Relaxed crystal structures

KEuCr2O6 (P4/mmm), relaxed in r2SCAN:
{"group": "P4/mmm", "cell": {"a": 3.84, "c": 7.382}, "sites": [["Eu", "1a", 0, 0, 0], ["K", "1b", 0, 0, 0.5], ["Cr", "2h", 0.5, 0.5, 0.2546], ["O", "1c", 0.5, 0.5, 0], ["O", "1d", 0.5, 0.5, 0.5], ["O", "4i", 0, 0.5, 0.2276]]}

KEuMn2O6 (P4/mmm), relaxed in r2SCAN:
{"group": "P4/mmm", "cell": {"a": 5.367, "c": 3.709}, "sites": [["Eu", "1a", 0, 0, 0], ["K", "1c", 0.5, 0.5, 0], ["Mn", "2e", 0, 0.5, 0.5], ["O", "2f", 0, 0.5, 0], ["O", "4k", 0.2326, 0.2326, 0.5]]}
